Relaxed point defects in LiGe2N3 (Imm2)

Each is one defect in a periodic cell, named by the atoms that it adds and removes. Nearby atoms may have rearranged, and its site needn't be the most stable one. Unless it was free, the lattice is the bulk crystal's, which may come from another functional.

One N vacancy (Ge24Li12N35, charge -3), loosely relaxed in r2SCAN:
71
Lattice="4.6271 -4.7284 -6.7686 4.6271 -4.7284 6.7686 -3.0848 -9.4568 0" pbc="T T T"
N 4.622 -6.41 -5.572
Ge 0.16 -12.664 -4.611
Ge 2.926 -12.646 -4.614
Li 3.085 -9.529 -4.577
Ge 3.087 -15.701 -4.468
Ge 3.072 -6.254 -4.468
N 3.166 -14.191 -3.527
N 3.009 -4.75 -3.508
N 6.151 -7.795 -3.364
N -0.006 -11.168 -3.295
N 3.106 -11.167 -3.282
N 3.091 -7.794 -3.344
Li 1.553 -14.176 -2.348
Li 4.659 -14.163 -2.305
Ge 1.547 -10.989 -2.258
Ge 1.548 -7.927 -2.25
Li 1.508 -4.71 -2.297
Ge -1.526 -10.964 -2.235
Ge 4.621 -11.001 -2.222
Ge 4.626 -7.936 -2.249
Ge 7.69 -7.871 -2.236
N 1.544 -9.452 -1.276
N 4.649 -9.456 -1.264
N -1.552 -9.419 -1.276
N 7.717 -9.421 -1.281
N 4.532 -15.805 -1.189
N 1.544 -12.469 -1.06
N 1.565 -6.432 -1.094
N 4.61 -6.439 -1.097
N 4.64 -12.482 -1.044
N 1.537 -2.992 -1.049
Li 6.168 -18.791 0.003
Ge 3.093 -15.746 -0.009
Ge 3.089 -12.672 0.013
Ge 6.174 -12.744 0.045
Li -0.002 -9.423 -0.015
Li 3.09 -9.444 -0.025
Li 6.182 -9.442 -0.004
Ge -0.007 -6.279 -0.008
Ge 3.089 -6.271 -0.008
Ge -0.004 -3.18 0.035
Ge 3.087 -3.193 0.013
Ge 6.166 -15.994 0.121
N 6.178 -14.283 0.956
N 3.064 -14.202 0.963
N 0.023 -4.73 0.956
N 3.088 -4.735 0.957
N 0.004 -11.177 1.193
N 3.088 -11.178 1.187
N 6.176 -11.204 1.182
N 0.075 -7.733 1.174
N 3.089 -7.723 1.195
N 6.104 -7.741 1.182
Li 4.64 -14.252 2.189
Li 1.541 -4.75 2.211
Li 4.628 -4.733 2.226
Ge 1.545 -10.98 2.277
Ge 4.641 -10.996 2.264
Ge 1.539 -7.901 2.255
Ge 4.635 -7.905 2.26
N 4.609 -9.454 3.204
N 1.579 -9.439 3.21
N 1.545 -12.468 3.445
N 4.647 -12.507 3.406
N 1.551 -6.438 3.475
N 4.622 -6.435 3.477
Ge 3.107 -12.6 4.536
Li 3.091 -9.434 4.47
Ge 3.083 -6.243 4.557
N 3.183 -11.075 5.583
N 3.087 -7.733 5.72

One N vacancy (Ge24Li12N35, charge -1), loosely relaxed in r2SCAN:
71
Lattice="4.6271 -4.7284 -6.7686 4.6271 -4.7284 6.7686 -3.0848 -9.4568 0" pbc="T T T"
N 1.543 -12.698 -5.579
N 4.623 -6.448 -5.564
Li 3.059 -9.458 -4.59
Ge 3.084 -15.728 -4.495
Ge 3.068 -12.707 -4.495
Ge 3.069 -6.216 -4.493
Ge 3.102 -3.24 -4.492
N 3.127 -14.219 -3.5
N 3.088 -4.729 -3.461
N 3.07 -11.172 -3.36
N 3.068 -7.745 -3.354
N 0.019 -11.171 -3.349
N 6.168 -7.765 -3.346
Li 1.57 -14.189 -2.267
Ge 1.548 -10.995 -2.251
Ge 4.629 -10.997 -2.258
Ge 1.539 -7.915 -2.251
Ge 4.622 -7.918 -2.273
Li 1.519 -4.722 -2.266
Li 4.677 -14.191 -2.249
N -1.524 -9.466 -1.321
N 1.546 -9.456 -1.301
N 7.715 -9.457 -1.317
N 4.616 -9.448 -1.323
N 4.647 -15.929 -1.068
N 1.552 -12.463 -1.061
N 4.646 -12.442 -1.076
N 4.633 -6.451 -1.069
N 1.537 -6.448 -1.06
N 1.538 -3.007 -1.065
Li 6.171 -9.403 -0.079
Ge 3.119 -15.736 -0.008
Ge 3.124 -12.627 -0.006
Li -0.004 -9.459 -0.049
Li 3.094 -9.453 -0.05
Ge -0.036 -6.286 -0.002
Ge 3.088 -6.269 0.004
Ge -0.033 -3.179 -0.003
Ge 3.084 -3.187 0.005
Ge 6.171 -15.718 0.177
Ge 6.171 -12.649 0.177
N 3.154 -14.181 0.93
N -0.064 -4.733 0.942
N 3.089 -4.729 0.953
N 0.001 -11.168 1.184
N 3.098 -11.156 1.191
N 6.172 -10.941 1.187
N -0.009 -7.759 1.19
N 3.088 -7.744 1.183
N 6.177 -7.734 1.204
Li 1.577 -14.182 2.19
Li 4.656 -14.182 2.178
Li 1.521 -4.735 2.192
Ge 1.55 -10.989 2.261
Ge 4.646 -10.934 2.273
Ge 1.538 -7.924 2.261
Ge 4.63 -7.914 2.274
N 1.546 -9.457 3.212
N 4.592 -9.423 3.269
N 1.549 -12.48 3.418
N 4.646 -12.468 3.409
N 1.541 -6.436 3.419
N 4.633 -6.422 3.425
Ge 3.091 -15.726 4.499
Ge 3.086 -12.646 4.511
Li 3.04 -9.452 4.52
Ge 3.077 -6.268 4.517
Ge 3.095 -3.19 4.517
N 3.073 -11.201 5.694
N 3.069 -7.714 5.701
Li 4.629 -4.779 6.691

One Ge vacancy (Ge23Li12N36, charge -4), loosely relaxed in r2SCAN:
71
Lattice="4.6271 -4.7284 -6.7686 4.6271 -4.7284 6.7686 -3.0848 -9.4568 0" pbc="T T T"
N 1.535 -12.619 -5.562
N 4.619 -6.44 -5.58
Li 3.094 -9.493 -4.595
Ge 3.075 -15.726 -4.483
Ge 3.013 -12.677 -4.546
Ge 3.066 -6.24 -4.497
Ge 3.153 -3.221 -4.528
N 3.148 -14.203 -3.522
N 3.051 -4.741 -3.48
N 6.15 -7.806 -3.389
N -0.002 -11.192 -3.315
N 3.098 -11.193 -3.318
N 3.099 -7.736 -3.327
Li 1.574 -14.204 -2.291
Ge 1.548 -10.989 -2.272
Ge 1.537 -7.914 -2.276
Ge 4.64 -7.906 -2.258
Li 1.497 -4.742 -2.276
Ge 4.621 -17.31 -2.208
Li 4.697 -14.215 -2.241
Ge 4.627 -11.009 -2.235
N 1.549 -9.455 -1.306
N 4.629 -9.451 -1.305
N -1.535 -9.446 -1.316
N 7.712 -9.449 -1.325
N 4.529 -15.843 -1.197
N 1.55 -12.461 -1.065
N 4.642 -12.462 -1.057
N 1.556 -6.462 -1.064
N 4.627 -6.455 -1.055
N 1.533 -3.003 -1.063
Li -0.013 -9.437 -0.052
Li 6.192 -9.416 -0.059
Ge 3.191 -15.729 -0.031
Ge 3.114 -12.671 0.014
Li 3.09 -9.454 -0.048
Ge -0.095 -6.271 -0.042
Ge 3.088 -6.272 -0.016
Ge -0.029 -3.206 0.023
Ge 3.083 -3.192 0.003
Ge 6.179 -12.738 0.119
N 0.06 -4.748 0.95
N 3.094 -4.733 0.949
N 3.045 -14.201 0.959
N 6.195 -14.103 1.146
N 0.001 -11.171 1.183
N 3.091 -11.169 1.181
N 6.177 -11.04 1.155
N -0.016 -7.743 1.182
N 3.086 -7.735 1.189
N 6.189 -7.737 1.197
Li 1.544 -14.181 2.217
Li 4.651 -14.22 2.166
Ge 1.518 -7.916 2.243
Li 1.552 -4.748 2.2
Ge 1.549 -11.005 2.278
Ge 4.654 -10.993 2.263
Ge 4.649 -7.92 2.252
N 1.555 -9.449 3.187
N 4.597 -9.445 3.215
N 1.544 -12.488 3.429
N 4.64 -12.5 3.397
N 1.544 -6.448 3.44
N 4.63 -6.439 3.434
Ge 3.091 -15.708 4.514
Li 3.031 -9.473 4.522
Ge 3.086 -6.266 4.533
Ge 3.092 -12.57 4.566
N 3.182 -11.099 5.575
N 3.084 -7.729 5.7
Li 1.538 -14.109 6.708

One Ge vacancy (Ge23Li12N36, charge -3, atomic moments summing to 0.7 μB), loosely relaxed in r2SCAN:
71
Lattice="4.6271 -4.7284 -6.7686 4.6271 -4.7284 6.7686 -3.0848 -9.4568 0" pbc="T T T"
N 1.534 -12.536 -5.565
N 4.621 -6.441 -5.585
Ge 3.014 -12.676 -4.551
Li 3.139 -9.514 -4.562
Ge 3.082 -15.732 -4.486
Ge 0.066 -12.671 -4.53
Ge 3.085 -6.252 -4.488
N 3.134 -14.203 -3.536
N 3.053 -4.744 -3.499
N 6.156 -7.803 -3.376
N -0.005 -11.193 -3.308
N 3.096 -11.197 -3.316
N 3.092 -7.76 -3.336
Li 1.569 -14.21 -2.297
Li 4.679 -14.224 -2.27
Ge 1.546 -10.994 -2.263
Ge 1.537 -7.919 -2.261
Ge 4.64 -7.92 -2.257
Li 1.508 -4.745 -2.282
Ge 4.629 -17.301 -2.198
Ge 4.626 -11.005 -2.25
N 1.55 -9.461 -1.298
N 4.632 -9.464 -1.298
N -1.537 -9.44 -1.306
N 7.71 -9.446 -1.316
N 4.545 -15.829 -1.177
N 1.549 -12.471 -1.069
N 4.637 -12.475 -1.068
N 1.563 -6.461 -1.066
N 4.623 -6.463 -1.065
N 1.535 -3.007 -1.067
Ge 3.175 -15.742 -0.04
Ge 3.096 -12.68 0.015
Ge 6.18 -12.638 0.019
Li 3.09 -9.46 -0.043
Li -0.013 -9.442 -0.045
Li 6.191 -9.43 -0.049
Ge -0.078 -6.278 -0.047
Ge 3.092 -6.277 -0.014
Ge -0.009 -3.205 0.021
Ge 3.083 -3.2 0.005
N 0.035 -4.749 0.946
N 3.092 -4.739 0.95
N 3.056 -14.212 0.954
N 6.18 -13.97 1.21
N 0.004 -11.178 1.181
N 3.092 -11.181 1.179
N 6.178 -11.11 1.173
N -0.014 -7.741 1.181
N 3.089 -7.739 1.188
N 6.187 -7.745 1.194
Li 1.544 -14.183 2.218
Li 4.587 -14.246 2.203
Ge 1.521 -7.921 2.238
Ge 4.649 -7.921 2.249
Li 1.548 -4.745 2.197
Ge 1.546 -11.01 2.278
Ge 4.636 -11.005 2.275
N 1.558 -9.452 3.184
N 4.614 -9.453 3.205
N 1.547 -12.489 3.436
N 4.643 -12.516 3.398
N 1.543 -6.452 3.437
N 4.63 -6.446 3.439
Ge 3.088 -15.702 4.523
Li 3.052 -9.476 4.492
Ge 3.087 -6.247 4.516
Ge 3.085 -12.564 4.579
N 3.179 -11.081 5.583
N 3.089 -7.733 5.689
Li 1.539 -14.076 6.717

One interstitial N atom (Ge24Li12N37, charge +1), loosely relaxed in r2SCAN:
73
Lattice="4.6271 -4.7284 -6.7686 4.6271 -4.7284 6.7686 -3.0848 -9.4568 0" pbc="T T T"
N 1.544 -12.404 -5.703
N 4.631 -6.518 -5.678
Ge 3.079 -12.553 -4.649
Li 3.094 -9.473 -4.598
Ge 3.112 -6.377 -4.602
N 2.845 -14.168 -3.79
N 3.345 -4.734 -3.777
N 0.008 -11.182 -3.354
N 3.094 -11.187 -3.366
N 3.103 -7.769 -3.357
N 6.149 -7.76 -3.336
N 1.564 -13.865 -3.157
Li 4.487 -14.162 -2.341
Ge 1.552 -11.046 -2.273
Ge 4.622 -10.997 -2.275
Ge 1.55 -7.959 -2.283
Li 1.65 -4.74 -2.326
Ge 4.619 -7.953 -2.244
Li 4.538 -4.717 -1.44
N -1.532 -9.465 -1.317
N 1.558 -9.485 -1.343
N 4.624 -9.486 -1.3
N 7.709 -9.455 -1.312
N 4.599 -15.872 -1.132
N 4.602 -12.468 -1.087
N 1.573 -6.459 -1.122
N 1.57 -3.034 -1.12
N 4.613 -6.559 -0.991
N 1.546 -12.33 -0.912
Ge 6.171 -15.66 -0.097
Li 0.023 -9.471 -0.084
Li 3.075 -9.477 -0.058
Li 6.167 -9.457 -0.062
Ge 0.014 -6.274 -0.073
Ge -0.002 -3.251 -0.09
Ge 3.095 -15.74 0.007
Ge 6.164 -12.637 -0.045
Ge 3.055 -6.329 0.038
Ge 3.057 -3.16 0.038
Ge 3.108 -12.598 0.065
N 3.08 -14.187 0.937
N 6.177 -14.164 0.911
N 0.005 -4.757 0.898
N 3.095 -4.744 0.922
N 0.029 -7.745 1.118
N 6.173 -11.159 1.158
N -0.021 -11.15 1.208
N 3.103 -11.13 1.236
N 3.074 -7.791 1.213
N 6.17 -7.753 1.169
Ge 4.663 -17.295 2.162
Li 4.644 -14.182 2.184
Li 1.527 -4.752 2.18
Li 4.626 -4.735 2.193
Ge 1.501 -1.636 2.195
Ge 1.534 -10.985 2.281
Ge 4.654 -10.986 2.281
Ge 1.523 -7.924 2.264
Ge 4.638 -7.923 2.264
N 1.443 -9.45 3.233
N 4.728 -9.45 3.232
N 1.535 -12.484 3.417
N 4.639 -12.486 3.412
N 1.535 -6.435 3.416
N 4.632 -6.436 3.418
Li 3.083 -9.45 4.422
Ge 3.092 -15.721 4.49
Ge 3.088 -12.669 4.485
Ge 3.083 -6.25 4.487
Ge 3.081 -3.197 4.5
N 3.097 -11.161 5.621
N 3.073 -7.747 5.635
Li 1.547 -14.187 6.694

One interstitial N atom (Ge24Li12N37, charge +3), loosely relaxed in r2SCAN:
73
Lattice="4.6271 -4.7284 -6.7686 4.6271 -4.7284 6.7686 -3.0848 -9.4568 0" pbc="T T T"
N 1.567 -12.509 -5.56
N 4.619 -6.453 -5.61
Ge 3.128 -12.443 -4.596
Li 3.094 -9.424 -4.565
Ge 3.09 -6.281 -4.477
Ge 3.092 -3.208 -4.471
N 3.427 -14.163 -3.751
N 3.194 -4.748 -3.531
N 0.006 -11.173 -3.334
N 3.104 -11.15 -3.299
N 3.095 -7.768 -3.33
N 6.164 -7.78 -3.289
Ge 1.543 -7.951 -2.263
Li 1.548 -4.748 -2.341
Ge 1.528 -10.989 -2.245
Ge 4.631 -10.968 -2.202
Ge 7.705 -7.959 -2.196
Ge 4.603 -7.947 -2.22
Li 4.631 -4.779 -2.231
Li 4.734 -14.224 -1.618
N -1.546 -9.485 -1.283
N 1.551 -9.468 -1.287
N 7.706 -9.488 -1.26
N 4.632 -9.455 -1.246
N 1.566 -12.509 -1.117
N 4.648 -6.463 -1.062
N 1.561 -6.444 -1.123
N 1.528 -3.047 -1.126
N 4.619 -15.997 -0.971
N 4.64 -12.436 -1.027
Li 0.003 -9.48 -0.077
Ge 0.009 -6.205 -0.101
Ge 3.078 -3.284 -0.098
Ge -0.009 -3.214 -0.051
Ge 6.186 -15.754 0.037
Ge 3.075 -12.673 0.002
Li 3.073 -9.468 -0.035
Li 6.172 -9.469 -0.006
Ge 3.087 -6.283 -0.027
Ge 6.188 -12.627 0.064
Ge 6.148 -6.32 0.078
N 3.08 -4.761 0.939
N 0.002 -4.726 0.933
N 3.087 -14.198 0.963
N 6.163 -14.2 0.955
N -0.001 -11.273 1.113
N 0.004 -7.685 1.091
N 3.079 -11.177 1.181
N 6.173 -11.156 1.225
N 3.074 -7.769 1.18
N 6.163 -7.796 1.237
Li 4.626 -14.2 2.218
Ge 1.538 -11.254 2.17
Ge 1.516 -7.713 2.157
Li 4.615 -4.79 2.21
Li 1.538 -4.745 2.201
Ge 1.529 -1.802 2.151
Ge 4.623 -11.016 2.293
Ge 4.612 -7.943 2.293
N 1.198 -9.426 3.033
N 4.522 -9.481 3.239
N -0.006 -9.912 3.26
N 4.622 -12.503 3.437
N 4.615 -6.452 3.438
N 1.534 -12.517 3.48
N 1.534 -6.425 3.466
Ge 3.083 -15.726 4.502
Ge 3.103 -12.69 4.534
Li 3.089 -9.474 4.531
Ge 3.098 -6.265 4.532
N 3.059 -11.173 5.664
N 3.057 -7.76 5.684
Li 4.633 -4.745 6.728

One interstitial N atom (Ge24Li12N37, charge -3), loosely relaxed in r2SCAN:
73
Lattice="4.6271 -4.7284 -6.7686 4.6271 -4.7284 6.7686 -3.0848 -9.4568 0" pbc="T T T"
N 1.549 -12.435 -5.569
N 4.657 -6.417 -5.566
Li 3.114 -9.414 -4.557
Ge 3.073 -12.589 -4.501
Ge 3.115 -6.268 -4.509
Ge 3.091 -3.203 -4.502
Ge 3.216 -15.732 -4.361
N 2.872 -14.057 -3.577
N 3.042 -4.738 -3.546
N 5.955 -7.993 -3.402
N 0.003 -11.171 -3.32
N 3.102 -11.088 -3.329
N 3.053 -7.739 -3.319
Li 4.625 -14.16 -2.389
Ge 1.548 -7.912 -2.251
Li 1.535 -4.743 -2.302
Li 4.588 -4.722 -2.292
Ge 1.555 -10.978 -2.241
Ge 4.629 -10.974 -2.219
Ge 4.591 -7.991 -2.237
N 1.548 -9.441 -1.29
N 7.723 -9.413 -1.322
N -1.495 -9.506 -1.238
N 4.575 -9.485 -1.194
N 1.566 -12.488 -1.11
N 4.632 -12.48 -1.072
N 4.638 -6.456 -1.092
N 1.544 -6.432 -1.08
N 1.516 -3.06 -1.116
N 4.611 -16.056 -0.845
Ge 6.151 -15.714 0.022
Ge -0.002 -12.603 -0.031
Ge 3.078 -12.646 0.025
Ge 6.176 -12.635 0.004
Li 3.033 -9.479 0.027
Li 0.022 -9.446 -0.03
Li 6.192 -9.433 -0.045
Ge -0.016 -6.253 -0.026
Ge 6.162 -6.299 0.041
Ge 3.106 -6.233 -0.026
Ge 0.006 -3.148 0.027
N -0.019 -4.722 0.916
N 3.081 -4.699 0.916
N 3.078 -14.196 0.952
N 6.193 -14.162 0.969
N 0.007 -11.105 0.994
N 3.068 -11.181 1.198
N 6.177 -11.165 1.186
N 6.134 -7.766 1.241
N 0.001 -7.702 1.176
N 3.106 -7.683 1.154
Li 4.614 -14.182 2.207
Ge 1.564 -7.859 2.242
Li 1.506 -4.761 2.162
Li 4.641 -4.798 2.171
Ge 4.605 -11.023 2.254
Ge 4.596 -7.964 2.291
Ge 1.435 -11.028 2.391
N 1.802 -9.334 3.144
N 4.665 -9.504 3.23
N 1.76 -12.751 3.352
N 4.671 -12.493 3.444
N 4.612 -6.472 3.449
N 1.53 -6.393 3.444
N 0.023 -11.032 3.515
Ge 0.003 -12.591 4.388
Ge 3.072 -15.733 4.53
Ge 3.119 -12.731 4.513
Li 3.134 -9.445 4.484
Ge 3.075 -6.225 4.527
N 3.072 -11.197 5.68
N 3.088 -7.724 5.695
Li 1.555 -14.166 6.739

One interstitial N atom (Ge24Li12N37, charge +2, atomic moments summing to 0.8 μB), loosely relaxed in r2SCAN:
73
Lattice="4.6271 -4.7284 -6.7686 4.6271 -4.7284 6.7686 -3.0848 -9.4568 0" pbc="T T T"
N 4.61 -6.454 -5.618
N 1.564 -12.517 -5.548
Ge 3.129 -12.519 -4.578
Li 3.101 -9.443 -4.564
Ge 3.095 -6.285 -4.484
Ge 3.09 -3.218 -4.468
N 3.36 -14.196 -3.751
N 3.188 -4.756 -3.524
N 0.008 -11.18 -3.331
N 3.105 -11.169 -3.313
N 3.095 -7.77 -3.331
N 6.164 -7.754 -3.32
Li 1.61 -14.232 -2.269
Ge 1.544 -7.953 -2.262
Li 1.545 -4.752 -2.332
Ge 1.54 -11 -2.249
Ge 4.633 -10.98 -2.219
Ge 4.621 -7.943 -2.239
Ge 7.704 -7.927 -2.228
Li 4.732 -14.241 -1.572
N -1.548 -9.476 -1.291
N 1.552 -9.475 -1.29
N 4.636 -9.458 -1.268
N 7.703 -9.471 -1.296
N 1.569 -12.512 -1.113
N 1.557 -6.452 -1.116
N 4.651 -6.466 -1.063
N 1.53 -3.042 -1.124
N 4.641 -12.426 -1.015
N 4.622 -16.031 -0.928
Li -0.001 -9.475 -0.07
Ge 0.003 -6.212 -0.087
Ge 3.081 -3.269 -0.084
Ge 3.076 -12.67 0.013
Li 3.085 -9.472 -0.043
Li 6.177 -9.467 -0.024
Ge 3.088 -6.284 -0.026
Ge -0.01 -3.207 -0.049
Ge 6.19 -15.766 0.054
Ge 6.192 -12.626 0.058
Ge 6.147 -6.329 0.083
N 3.081 -4.759 0.935
N 0.002 -4.722 0.927
N 3.088 -14.205 0.966
N 6.167 -14.199 0.958
N 0.001 -11.252 1.101
N -0.002 -7.687 1.094
N 3.088 -11.181 1.18
N 6.175 -11.157 1.225
N 3.08 -7.768 1.178
N 6.156 -7.803 1.247
Ge 1.538 -1.704 2.149
Li 4.628 -14.2 2.219
Ge 1.53 -11.155 2.174
Ge 1.514 -7.78 2.161
Li 4.611 -4.764 2.21
Li 1.539 -4.736 2.196
Ge 4.621 -11.017 2.286
Ge 4.606 -7.948 2.298
N 1.264 -9.451 3.023
N 4.52 -9.486 3.245
N 4.623 -12.5 3.439
N -0.006 -9.919 3.432
N 4.615 -6.452 3.435
N 1.53 -6.442 3.443
N 1.536 -12.489 3.453
Ge 3.081 -15.724 4.503
Ge 3.088 -12.679 4.521
Li 3.026 -9.468 4.496
Ge 3.085 -6.261 4.517
N 3.054 -11.172 5.667
N 3.057 -7.753 5.678
Li 4.618 -4.74 6.715

One interstitial N atom (Ge24Li12N37, charge -2, atomic moments summing to 0.8 μB), loosely relaxed in r2SCAN:
73
Lattice="4.6271 -4.7284 -6.7686 4.6271 -4.7284 6.7686 -3.0848 -9.4568 0" pbc="T T T"
N 4.645 -6.444 -5.584
N 1.571 -12.469 -5.545
Li 3.121 -9.436 -4.551
Ge 3.11 -12.635 -4.494
Ge 3.107 -6.278 -4.506
Ge 3.095 -3.212 -4.493
N 2.959 -14.154 -3.572
N 3.098 -4.748 -3.54
N 5.973 -7.998 -3.396
N 0.005 -11.177 -3.326
N 3.112 -11.137 -3.327
N 3.047 -7.75 -3.32
Li 4.738 -14.136 -2.289
Ge 1.557 -10.993 -2.253
Ge 1.522 -7.925 -2.263
Ge 7.659 -7.826 -2.324
Li 1.559 -4.751 -2.305
Li 4.631 -4.757 -2.281
Ge 4.634 -10.983 -2.214
Ge 4.582 -7.993 -2.236
N -1.525 -9.481 -1.277
N 1.539 -9.455 -1.305
N 7.71 -9.394 -1.307
N 4.573 -9.488 -1.202
N 1.578 -12.502 -1.122
N 4.636 -12.481 -1.055
N 4.651 -6.463 -1.088
N 1.542 -6.449 -1.087
N 1.52 -3.053 -1.128
N 4.622 -16.008 -0.843
Li 0.004 -9.453 -0.058
Ge 3.092 -3.172 -0.062
Ge 3.077 -12.642 0.033
Ge 6.182 -12.641 0.019
Li 3.032 -9.467 0.009
Li 6.178 -9.437 -0.034
Ge -0.011 -6.267 -0.027
Ge 3.106 -6.244 -0.035
Ge 0.002 -3.173 0
Ge 3.075 -15.741 0.064
Ge 6.17 -15.725 0.06
N -0.016 -4.734 0.911
N 3.072 -4.708 0.903
N 3.064 -14.182 0.981
N 6.195 -14.166 0.991
N 0 -11.131 0.982
N 3.059 -11.165 1.194
N 6.173 -11.167 1.194
N 6.147 -7.762 1.243
N 0.016 -7.723 1.176
N 3.113 -7.689 1.151
Li 4.616 -14.181 2.216
Ge 1.582 -7.84 2.244
Li 1.51 -4.775 2.158
Li 4.6 -4.751 2.187
Ge -1.452 -11.088 2.315
Ge 1.432 -10.951 2.339
Ge 4.599 -11.006 2.253
Ge 4.603 -7.95 2.293
N 4.683 -9.49 3.231
N 1.806 -9.316 3.159
N 1.641 -12.632 3.368
N 4.626 -12.483 3.439
N 1.534 -6.385 3.447
N 4.607 -6.449 3.443
N -0.027 -10.961 3.486
Ge 3.072 -15.726 4.515
Ge 3.07 -12.69 4.505
Li 3.155 -9.436 4.49
Ge 3.074 -6.205 4.533
N 3.063 -11.19 5.691
N 3.083 -7.716 5.693
Li 1.545 -14.172 6.731

One interstitial Ge atom (Ge25Li12N36, charge +4), loosely relaxed in r2SCAN:
73
Lattice="4.6271 -4.7284 -6.7686 4.6271 -4.7284 6.7686 -3.0848 -9.4568 0" pbc="T T T"
N 1.549 -12.519 -5.643
N 4.64 -6.441 -5.63
Ge 3.088 -12.609 -4.581
Li 3.103 -9.459 -4.588
Ge 3.096 -6.272 -4.542
N 3.139 -14.206 -3.551
N 3.106 -4.733 -3.615
N -0.007 -11.179 -3.399
N 3.077 -11.202 -3.368
N 3.083 -7.766 -3.392
N 6.16 -7.754 -3.353
Ge 4.631 -14.2 -2.446
Li 1.543 -4.743 -2.365
Ge 1.511 -10.978 -2.311
Ge 4.625 -10.973 -2.343
Ge 4.595 -7.974 -2.297
Ge 1.542 -7.935 -2.309
Li 4.537 -4.749 -2.316
N 1.547 -9.462 -1.35
N -1.541 -9.481 -1.348
N 4.629 -9.508 -1.321
N 7.715 -9.434 -1.32
N 4.629 -15.754 -1.204
N 4.625 -12.642 -1.206
N 1.494 -12.478 -1.153
N 1.541 -6.452 -1.14
N 4.575 -6.479 -1.137
N 1.544 -3.034 -1.141
Li 0.003 -9.471 -0.115
Li 6.17 -9.471 -0.083
Li 3.07 -9.449 -0.101
Ge 0.036 -6.266 -0.055
Ge 3.047 -3.219 -0.056
Ge 6.321 -15.789 -0.027
Li 4.63 -14.196 0.007
Ge 2.935 -12.61 -0.027
Ge 6.325 -12.617 -0.009
Ge 3.04 -6.274 -0.042
Ge 6.015 -6.323 -0.009
Ge 0.043 -3.21 -0.044
N 3.068 -14.188 0.891
N 6.192 -14.211 0.889
N -0.008 -4.742 0.914
N 3.096 -4.741 0.914
N -0.003 -11.177 1.142
N 3.078 -11.15 1.125
N 6.175 -11.169 1.121
N 0.006 -7.766 1.14
N 3.073 -7.772 1.138
N 6.167 -7.771 1.119
Ge 1.538 -11.059 2.19
Ge 4.639 -11.013 2.216
Ge 1.552 -7.861 2.191
Ge 4.615 -7.938 2.224
Ge 7.699 -7.929 2.218
Li 4.611 -4.753 2.18
Li 1.543 -4.741 2.159
Ge 1.532 -1.622 2.188
Li 4.625 -14.199 2.284
N 1.5 -9.464 3.22
N 4.608 -9.478 3.15
N 1.552 -12.469 3.4
N 4.633 -12.491 3.37
N 1.554 -6.456 3.415
N 4.631 -6.445 3.376
Ge 3.088 -3.242 4.424
Ge 3.084 -15.736 4.461
Ge 3.113 -12.693 4.46
Li 3.172 -9.464 4.451
Ge 3.117 -6.238 4.469
N 3.135 -11.192 5.615
N 3.138 -7.735 5.626
Li 4.644 -4.762 6.668

One interstitial Ge atom (Ge25Li12N36, charge +2), loosely relaxed in r2SCAN:
73
Lattice="4.6271 -4.7284 -6.7686 4.6271 -4.7284 6.7686 -3.0848 -9.4568 0" pbc="T T T"
N 1.551 -12.437 -5.594
N 4.649 -6.374 -5.583
Ge 3.107 -15.596 -4.54
Ge 0.008 -12.604 -4.502
Ge 3.06 -12.608 -4.509
Li 2.998 -9.289 -4.531
Ge 3.098 -6.194 -4.506
Li 4.698 -10.701 -4.423
N 3.135 -14.108 -3.542
N 3.122 -4.675 -3.54
N 0.015 -11.113 -3.339
N 3.14 -11.092 -3.338
N 3.111 -7.689 -3.344
N 6.192 -7.603 -3.343
Li 4.668 -14.164 -2.288
Li 1.583 -14.143 -2.307
Ge 1.569 -10.905 -2.286
Ge 1.556 -7.882 -2.292
Ge 4.636 -7.904 -2.263
Li 1.555 -4.666 -2.339
Ge 4.605 -11.038 -2.083
N -1.529 -9.407 -1.292
N 1.567 -9.39 -1.305
N 4.657 -9.425 -1.286
N 7.693 -9.446 -1.299
N 4.663 -15.871 -1.073
N 1.61 -12.395 -1.136
N 1.58 -6.387 -1.128
N 4.678 -6.431 -1.099
N 1.542 -2.949 -1.125
N 4.629 -12.516 -0.988
Ge 0.042 -12.493 -0.153
Li 0.019 -9.382 -0.056
Ge 3.13 -6.274 -0.082
Ge 0.053 -6.236 -0.082
Ge 3.121 -15.714 0.005
Ge 6.197 -15.687 0.007
Ge 3.083 -12.661 0.04
Ge 6.204 -12.628 0.041
Li 3.093 -9.422 -0.037
Li 6.19 -9.424 -0.024
Ge 0.047 -3.095 0.004
N 3.215 -4.624 0.724
N 3.1 -14.197 0.975
N 6.227 -14.169 0.975
N 0.187 -4.68 0.992
N 3.096 -11.159 1.168
N 0.015 -11.142 1.157
N 6.192 -11.134 1.185
N 3.087 -7.664 1.194
N 6.189 -7.724 1.18
N 0.025 -7.627 1.217
Li 1.625 -14.184 2.217
Li 4.648 -14.154 2.201
Ge 1.563 -11.032 2.241
Ge 4.637 -10.954 2.246
Ge 2.038 -4.611 2.226
Ge 1.573 -8.016 2.275
Ge 4.649 -7.888 2.255
N 1.563 -9.53 3.214
N 4.631 -9.421 3.199
N 1.56 -12.492 3.431
N 4.642 -12.435 3.418
N 4.615 -6.406 3.423
N 1.469 -6.691 3.607
Ge 3.079 -15.642 4.479
Ge 0.046 -12.625 4.546
Ge 3.112 -12.615 4.504
Li 3.103 -9.425 4.458
Ge 3.082 -6.262 4.525
N 3.118 -11.113 5.685
N 3.126 -7.741 5.73
Li 1.537 -14.138 6.708
